Relaxed structures from a DFT study of these cases:
- tetrakis(dimethylamido)titanium adsorbed on Cu2O(100) with 5.6 bridging OH per nm² (a model of copper's native oxide)
- the reaction O-H* + Ti(NMe2)4 → O-Ti(NMe2)3* + HNMe2 (Ti(NMe2)4 = tetrakis(dimethylamido)titanium) on Cu2O(100) with 5.6 bridging OH per nm² (a model of copper's native oxide)
- the reaction Ti(NMe2)4 → Ti(NMe2)3* + NMe2* (with further changes of bonds; Ti(NMe2)4 = tetrakis(dimethylamido)titanium) on Cu2O(100) with 5.6 bridging OH per nm² (a model of copper's native oxide)

They can include metastable forms and reference structures, such as a clean host or a free molecule. Learned potentials proposed many of the starting structures, and made any amorphous part.

A slab (C6Cu64H33N3O40Ti), relaxed in r2SCAN+rVV10 with the first 56 atoms held:
147
Lattice="11.9648 0 0 0 11.9648 0 0 0 32.5" pbc="T T F"
H 2.984 0.804 6.008
H 8.967 0.816 6.012
H 5.975 3.802 6.002
H 11.955 3.81 6.005
H 2.991 6.791 6.003
H 8.97 6.787 6
H -0.001 9.783 6.015
H 5.982 9.79 6.003
O 5.976 2.989 6.521
O 11.957 2.994 6.521
O 2.989 5.976 6.522
O 8.971 5.975 6.521
O 5.98 8.975 6.521
O 11.962 8.967 6.53
O 2.984 11.954 6.526
O 8.966 11.963 6.525
Cu 1.565 0.014 7.71
Cu 4.402 0.014 7.711
Cu 7.549 0.019 7.712
Cu 10.384 0.017 7.71
Cu 1.411 3.013 7.706
Cu 4.558 3.011 7.706
Cu 7.394 3.013 7.707
Cu 10.54 3.014 7.707
Cu 1.57 6.001 7.706
Cu 4.406 5.999 7.708
Cu 7.552 5.999 7.706
Cu 10.388 6.001 7.708
Cu 1.416 8.988 7.714
Cu 4.563 8.997 7.706
Cu 7.397 8.995 7.708
Cu 10.542 8.988 7.713
O 5.975 0.001 8.656
O 2.984 2.988 8.651
O 8.967 2.99 8.653
O 5.98 5.982 8.652
O 11.962 5.983 8.652
O 2.992 8.972 8.655
O 8.968 8.971 8.656
O 11.957 11.963 8.655
Cu 2.983 1.487 9.714
Cu 5.978 1.505 9.71
Cu 8.969 1.488 9.714
Cu 11.958 1.503 9.708
Cu 2.985 4.491 9.708
Cu 5.98 4.481 9.716
Cu 8.97 4.493 9.71
Cu 11.96 4.482 9.714
Cu 2.989 7.469 9.715
Cu 5.978 7.486 9.708
Cu 8.969 7.469 9.718
Cu 11.961 7.485 9.71
Cu 2.986 10.476 9.71
Cu 5.977 10.464 9.718
Cu 8.969 10.476 9.71
Cu 11.958 10.46 9.715
O 0.011 2.99 10.787
O 5.996 2.992 10.791
O 3.037 5.977 10.792
O 8.955 5.975 10.792
O 0.012 8.971 10.79
O 5.973 8.971 10.791
O 2.924 11.962 10.79
O 8.956 11.961 10.79
Cu 4.421 0.004 11.85
Cu 10.467 5.973 11.838
Cu 7.441 11.951 11.833
Cu 1.509 3 11.858
Cu 4.511 2.996 11.871
Cu 7.493 2.975 11.859
Cu 10.493 2.959 11.87
Cu 1.537 5.985 11.852
Cu 4.515 6.005 11.892
Cu 7.484 5.995 11.896
Cu 7.472 8.946 11.855
Cu 10.485 8.95 11.86
Cu 1.5 8.968 11.871
Cu 4.49 8.979 11.876
Cu 10.429 11.948 11.888
Cu 1.439 11.957 11.878
O 5.931 0.014 12.887
O 8.992 2.92 12.928
O 3.009 3.005 12.927
O 0.017 5.994 12.883
O 8.981 8.911 12.908
O 2.994 8.972 12.943
O 6.001 6.042 12.983
O 11.916 11.959 12.963
Cu 6.012 1.597 13.822
Cu 0.053 4.433 13.846
Cu 9.033 7.328 13.844
Cu 5.946 10.407 13.844
Cu 8.881 10.509 13.81
Cu 8.853 1.345 13.869
Cu 2.929 1.43 13.868
Cu 0.048 1.595 13.862
Cu 6.06 4.451 13.893
Cu 9.037 4.493 13.866
Cu 3.034 4.575 13.877
Cu 3.023 7.4 13.89
Cu 0.025 7.548 13.862
Cu 0.003 10.375 13.891
Cu 2.93 10.552 13.878
Cu 6.042 7.603 13.956
O 0.054 3.026 15.04
O 6.049 3.002 15.036
O 9.07 5.912 15.043
O 8.759 11.887 15.001
O 2.814 0.013 15.052
O 3.024 5.983 15.078
O 0.002 8.948 15.072
O 5.941 9.046 15.083
H 0.881 3.027 15.538
H 6.876 2.952 15.533
H 9.916 5.912 15.51
H 3.586 0.017 15.632
H 3.855 5.989 15.57
H 0.828 8.951 15.571
H 6.697 9.208 15.701
H 11.156 0.642 16.17
H 9.665 9.118 16.218
H 5.597 11.534 16.318
H 5.117 1.271 16.553
H 8.577 7.79 16.648
Ti 8.336 11.58 16.754
C 5.59 0.402 17.037
C 8.945 8.775 16.969
N 7.844 9.72 17.122
C 11.205 0.415 17.237
H 11.952 11.586 17.385
N 6.939 0.705 17.47
N 9.906 0.014 17.725
H 11.566 1.315 17.755
H 4.957 0.096 17.885
H 6.497 8.298 17.911
H 9.494 8.635 17.913
H 6.547 2.71 18.006
C 6.925 9.28 18.158
H 6.1 9.984 18.268
C 6.981 1.789 18.424
H 8.012 1.997 18.712
H 7.426 9.179 19.133
C 9.902 11.64 19.133
H 6.408 1.549 19.332
H 10.611 10.832 19.359
H 8.906 11.315 19.45
H 10.179 0.542 19.749

A slab (C6Cu64H33N3O40Ti), relaxed in r2SCAN+rVV10 with the first 56 atoms held:
147
Lattice="11.9648 0 0 0 11.9648 0 0 0 32.5" pbc="T T F"
H 2.984 0.804 6.008
H 8.967 0.816 6.012
H 5.975 3.802 6.002
H 11.955 3.81 6.005
H 2.991 6.791 6.003
H 8.97 6.787 6
H -0.001 9.783 6.015
H 5.982 9.79 6.003
O 5.976 2.989 6.521
O 11.957 2.994 6.521
O 2.989 5.976 6.522
O 8.971 5.975 6.521
O 5.98 8.975 6.521
O 11.962 8.967 6.53
O 2.984 11.954 6.526
O 8.966 11.963 6.525
Cu 1.565 0.014 7.71
Cu 4.402 0.014 7.711
Cu 7.549 0.019 7.712
Cu 10.384 0.017 7.71
Cu 1.411 3.013 7.706
Cu 4.558 3.011 7.706
Cu 7.394 3.013 7.707
Cu 10.54 3.014 7.707
Cu 1.57 6.001 7.706
Cu 4.406 5.999 7.708
Cu 7.552 5.999 7.706
Cu 10.388 6.001 7.708
Cu 1.416 8.988 7.714
Cu 4.563 8.997 7.706
Cu 7.397 8.995 7.708
Cu 10.542 8.988 7.713
O 5.975 0.001 8.656
O 2.984 2.988 8.651
O 8.967 2.99 8.653
O 5.98 5.982 8.652
O 11.962 5.983 8.652
O 2.992 8.972 8.655
O 8.968 8.971 8.656
O 11.957 11.963 8.655
Cu 2.983 1.487 9.714
Cu 5.978 1.505 9.71
Cu 8.969 1.488 9.714
Cu 11.958 1.503 9.708
Cu 2.985 4.491 9.708
Cu 5.98 4.481 9.716
Cu 8.97 4.493 9.71
Cu 11.96 4.482 9.714
Cu 2.989 7.469 9.715
Cu 5.978 7.486 9.708
Cu 8.969 7.469 9.718
Cu 11.961 7.485 9.71
Cu 2.986 10.476 9.71
Cu 5.977 10.464 9.718
Cu 8.969 10.476 9.71
Cu 11.958 10.46 9.715
O 8.955 -0.001 10.79
O 0.008 2.989 10.787
O 5.977 2.99 10.792
O 3.037 5.977 10.791
O 8.956 5.981 10.791
O 0.016 8.969 10.791
O 5.999 8.968 10.789
O 2.915 11.961 10.789
Cu 7.434 0.005 11.828
Cu 10.469 5.975 11.835
Cu 4.414 11.954 11.845
Cu 10.423 0.002 11.895
Cu 1.496 2.982 11.866
Cu 4.491 2.975 11.873
Cu 7.476 3.005 11.859
Cu 10.484 2.995 11.861
Cu 4.517 5.948 11.89
Cu 1.536 5.961 11.851
Cu 7.486 5.958 11.896
Cu 1.516 8.954 11.857
Cu 4.515 8.957 11.87
Cu 7.496 8.984 11.858
Cu 10.499 9.002 11.874
Cu 1.433 11.96 11.882
O 2.992 2.977 12.936
O 8.983 3.031 12.915
O 0.016 5.947 12.881
O 3.016 8.946 12.927
O 8.996 9.046 12.927
O 5.924 11.947 12.881
O 6.003 5.915 12.981
O 11.911 11.952 12.97
Cu 8.835 1.441 13.825
Cu 5.947 1.554 13.84
Cu 9.04 4.623 13.836
Cu 0.081 7.509 13.838
Cu 5.997 10.361 13.816
Cu 2.941 1.4 13.875
Cu 0.002 1.566 13.903
Cu 0.025 4.393 13.862
Cu 3.02 4.547 13.885
Cu 3.038 7.372 13.874
Cu 6.049 7.507 13.891
Cu 9.045 7.471 13.859
Cu 0.081 10.357 13.871
Cu 2.948 10.524 13.867
Cu 8.81 10.615 13.868
Cu 6.038 4.354 13.952
O 8.668 0.063 15.004
O 9.085 6.046 15.028
O 0.118 8.915 15.033
O 6.027 8.956 15.033
O 5.939 2.914 15.09
O 0.002 2.997 15.077
O 3.022 5.964 15.074
O 2.842 11.941 15.052
H 9.934 6.046 15.489
H 0.959 8.905 15.508
H 6.852 9.007 15.536
H 0.828 2.996 15.578
H 3.851 5.956 15.568
H 3.619 11.94 15.624
H 6.701 2.768 15.69
H 5.654 0.43 16.287
H 9.724 2.819 16.254
H 10.422 10.381 16.391
H 8.574 4.14 16.524
H 5.161 10.706 16.568
Ti 8.361 0.401 16.791
C 8.978 3.212 16.954
H 11.801 11.33 16.96
C 5.624 11.589 17.035
N 7.922 2.242 17.208
C 10.835 10.895 17.261
N 6.957 11.296 17.518
N 9.925 11.908 17.75
H 9.507 3.48 17.881
H 6.499 3.661 17.864
H 4.967 11.927 17.853
H 11.036 10.136 18.031
H 6.544 9.309 18.106
C 6.976 2.727 18.194
H 6.192 1.99 18.369
C 6.967 10.243 18.506
H 11.386 1.14 18.694
H 7.988 10.049 18.835
C 10.43 0.64 18.911
H 9.719 1.396 19.248
H 7.471 2.937 19.155
H 6.366 10.514 19.387
H 10.606 11.908 19.743

A slab (Cu64H16O40), relaxed in r2SCAN+rVV10 with the first 56 atoms held:
120
Lattice="11.9648 0 0 0 11.9648 0 0 0 32.5" pbc="T T F"
H 2.984 0.804 6.008
H 8.967 0.816 6.012
H 5.975 3.802 6.002
H 11.955 3.81 6.005
H 2.991 6.791 6.003
H 8.97 6.787 6
H -0.001 9.783 6.015
H 5.982 9.79 6.003
O 5.976 2.989 6.521
O 11.957 2.994 6.521
O 2.989 5.976 6.522
O 8.971 5.975 6.521
O 5.98 8.975 6.521
O 11.962 8.967 6.53
O 2.984 11.954 6.526
O 8.966 11.963 6.525
Cu 1.565 0.014 7.71
Cu 4.402 0.014 7.711
Cu 7.549 0.019 7.712
Cu 10.384 0.017 7.71
Cu 1.411 3.013 7.706
Cu 4.558 3.011 7.706
Cu 7.394 3.013 7.707
Cu 10.54 3.014 7.707
Cu 1.57 6.001 7.706
Cu 4.406 5.999 7.708
Cu 7.552 5.999 7.706
Cu 10.388 6.001 7.708
Cu 1.416 8.988 7.714
Cu 4.563 8.997 7.706
Cu 7.397 8.995 7.708
Cu 10.542 8.988 7.713
O 5.975 0.001 8.656
O 2.984 2.988 8.651
O 8.967 2.99 8.653
O 5.98 5.982 8.652
O 11.962 5.983 8.652
O 2.992 8.972 8.655
O 8.968 8.971 8.656
O 11.957 11.963 8.655
Cu 2.983 1.487 9.714
Cu 5.978 1.505 9.71
Cu 8.969 1.488 9.714
Cu 11.958 1.503 9.708
Cu 2.985 4.491 9.708
Cu 5.98 4.481 9.716
Cu 8.97 4.493 9.71
Cu 11.96 4.482 9.714
Cu 2.989 7.469 9.715
Cu 5.978 7.486 9.708
Cu 8.969 7.469 9.718
Cu 11.961 7.485 9.71
Cu 2.986 10.476 9.71
Cu 5.977 10.464 9.718
Cu 8.969 10.476 9.71
Cu 11.958 10.46 9.715
O 5.981 2.99 10.79
O 11.958 2.99 10.788
O 2.993 5.977 10.788
O 8.967 5.978 10.793
O 5.97 8.971 10.792
O 11.961 8.97 10.793
O 2.988 11.962 10.79
O 8.971 11.962 10.791
Cu 10.468 0.003 11.858
Cu 1.489 2.987 11.857
Cu 4.492 2.985 11.865
Cu 7.473 2.986 11.863
Cu 10.472 2.985 11.869
Cu 1.506 5.976 11.867
Cu 4.482 5.979 11.867
Cu 7.479 5.976 11.871
Cu 10.466 5.968 11.856
Cu 1.483 8.967 11.875
Cu 4.481 8.969 11.873
Cu 7.461 8.968 11.866
Cu 10.463 8.969 11.859
Cu 1.501 11.961 11.87
Cu 4.48 11.956 11.866
Cu 7.483 11.959 11.868
O -0.001 0.009 12.928
O 2.99 2.987 12.919
O 8.97 2.979 12.929
O 0.002 5.966 12.92
O 5.981 5.978 12.934
O 2.982 8.966 12.936
O 8.963 8.969 12.927
O 5.983 11.956 12.927
Cu 2.997 1.419 13.872
Cu 8.984 1.404 13.871
Cu 0.021 1.578 13.878
Cu 5.996 1.564 13.873
Cu 0.021 4.399 13.875
Cu 5.994 4.403 13.876
Cu 3.002 4.553 13.874
Cu 8.986 4.559 13.865
Cu 2.99 7.393 13.881
Cu 9.008 7.396 13.876
Cu 11.95 7.542 13.864
Cu 5.994 7.552 13.878
Cu 5.998 10.385 13.876
Cu 11.954 10.395 13.865
Cu 2.981 10.54 13.879
Cu 9.004 10.54 13.88
O 0.015 8.968 15.039
O 2.94 0.002 15.051
O 5.969 2.983 15.058
O 11.953 2.99 15.072
O 2.951 5.968 15.056
O 8.989 5.974 15.059
O 5.98 8.97 15.063
O 8.992 11.957 15.069
H 9.823 0.024 15.56
H 0.801 2.99 15.594
H 6.778 2.983 15.584
H 9.814 5.942 15.56
H 3.743 5.975 15.607
H 6.796 8.968 15.578
H 11.166 8.968 15.558
H 3.729 11.958 15.607

A slab (C8Cu64H40N4O40Ti), relaxed in r2SCAN+rVV10 with the first 56 atoms held:
157
Lattice="11.9648 0 0 0 11.9648 0 0 0 32.5" pbc="T T F"
H 2.984 0.804 6.008
H 8.967 0.816 6.012
H 5.975 3.802 6.002
H 11.955 3.81 6.005
H 2.991 6.791 6.003
H 8.97 6.787 6
H -0.001 9.783 6.015
H 5.982 9.79 6.003
O 5.976 2.989 6.521
O 11.957 2.994 6.521
O 2.989 5.976 6.522
O 8.971 5.975 6.521
O 5.98 8.975 6.521
O 11.962 8.967 6.53
O 2.984 11.954 6.526
O 8.966 11.963 6.525
Cu 1.565 0.014 7.71
Cu 4.402 0.014 7.711
Cu 7.549 0.019 7.712
Cu 10.384 0.017 7.71
Cu 1.411 3.013 7.706
Cu 4.558 3.011 7.706
Cu 7.394 3.013 7.707
Cu 10.54 3.014 7.707
Cu 1.57 6.001 7.706
Cu 4.406 5.999 7.708
Cu 7.552 5.999 7.706
Cu 10.388 6.001 7.708
Cu 1.416 8.988 7.714
Cu 4.563 8.997 7.706
Cu 7.397 8.995 7.708
Cu 10.542 8.988 7.713
O 5.975 0.001 8.656
O 2.984 2.988 8.651
O 8.967 2.99 8.653
O 5.98 5.982 8.652
O 11.962 5.983 8.652
O 2.992 8.972 8.655
O 8.968 8.971 8.656
O 11.957 11.963 8.655
Cu 2.983 1.487 9.714
Cu 5.978 1.505 9.71
Cu 8.969 1.488 9.714
Cu 11.958 1.503 9.708
Cu 2.985 4.491 9.708
Cu 5.98 4.481 9.716
Cu 8.97 4.493 9.71
Cu 11.96 4.482 9.714
Cu 2.989 7.469 9.715
Cu 5.978 7.486 9.708
Cu 8.969 7.469 9.718
Cu 11.961 7.485 9.71
Cu 2.986 10.476 9.71
Cu 5.977 10.464 9.718
Cu 8.969 10.476 9.71
Cu 11.958 10.46 9.715
O 0.005 2.988 10.783
O 6.032 2.987 10.796
O 2.901 5.979 10.775
O 8.954 5.977 10.788
O 5.993 8.973 10.802
O 11.952 8.97 10.803
O 3.035 11.963 10.788
O 8.943 11.963 10.789
Cu 1.51 2.977 11.837
Cu 4.411 5.979 11.806
Cu 7.417 5.98 11.8
Cu 1.501 8.99 11.829
Cu 10.449 8.961 11.845
Cu 1.531 11.95 11.839
Cu 4.529 2.991 11.856
Cu 7.528 2.974 11.879
Cu 10.507 2.987 11.892
Cu 10.43 5.94 11.88
Cu 1.455 6.006 11.908
Cu 4.483 8.979 11.86
Cu 7.492 8.963 11.881
Cu 10.433 11.937 11.857
Cu 4.517 11.961 11.878
Cu 7.47 11.958 11.886
O 3.012 2.991 12.897
O 5.906 5.969 12.85
O 2.968 9 12.918
O 0.003 11.952 12.853
O 9.027 2.983 12.969
O 11.92 5.911 12.952
O 9 8.956 12.956
O 5.993 11.959 12.983
Cu 0.129 1.542 13.838
Cu 5.909 4.407 13.84
Cu 3.044 4.568 13.847
Cu 8.637 4.56 13.838
Cu 3.093 7.396 13.813
Cu 5.9 7.536 13.831
Cu 3.056 10.597 13.835
Cu 3.078 1.431 13.86
Cu 8.907 1.406 13.899
Cu 5.978 1.587 13.905
Cu 0.146 4.33 13.881
Cu 8.672 7.375 13.863
Cu 5.954 10.369 13.908
Cu 8.893 10.534 13.883
Cu 0.213 10.818 14.267
Cu 11.273 6.809 14.403
O 8.092 5.959 14.9
O 3.069 5.995 15.029
O 3.138 0.029 15.068
O 0.228 2.915 15.075
O 5.882 3.014 15.08
O 5.834 8.933 15.067
O 8.838 11.946 15.085
H 4.011 0.028 15.484
H 1.099 2.902 15.494
H 3.905 5.984 15.513
H 7.966 11.947 15.502
H 6.694 3.077 15.6
H 6.622 8.872 15.621
H 1.782 8.59 15.748
H 8.537 5.901 15.799
O 10.757 7.585 15.929
H 11.499 9.189 15.888
N 0.206 9.975 15.957
H 8.963 3.605 16.419
C 1.459 9.368 16.443
H 8.641 9.073 16.529
H 2.234 10.131 16.512
H 10.702 11.351 16.593
H 10.586 4.244 16.661
H 1.304 6.408 16.949
C 11.643 10.935 16.952
C 9.599 4.173 17.125
H 0.397 11.744 17.086
H 7.017 4.886 17.329
N 9.044 5.485 17.403
H 1.295 8.915 17.427
Ti 10.295 7.011 17.536
C 8.489 9.285 17.595
H 7.419 9.155 17.831
H 8.729 10.347 17.754
H 11.482 10.428 17.911
H 9.692 3.563 18.037
H 1.365 4.967 17.971
C 7.73 5.39 18.004
C 1.18 6.052 17.972
H 7.335 6.384 18.219
N 9.323 8.42 18.404
N 11.821 6.352 18.468
H 1.962 6.512 18.595
H 7.748 4.816 18.943
H 11.798 4.72 19.81
C 11.572 5.796 19.78
C 9.246 8.755 19.806
H 9.539 9.801 19.984
H 10.519 5.914 20.059
H 8.225 8.634 20.198
H 9.911 8.12 20.394
H 0.212 6.285 20.557
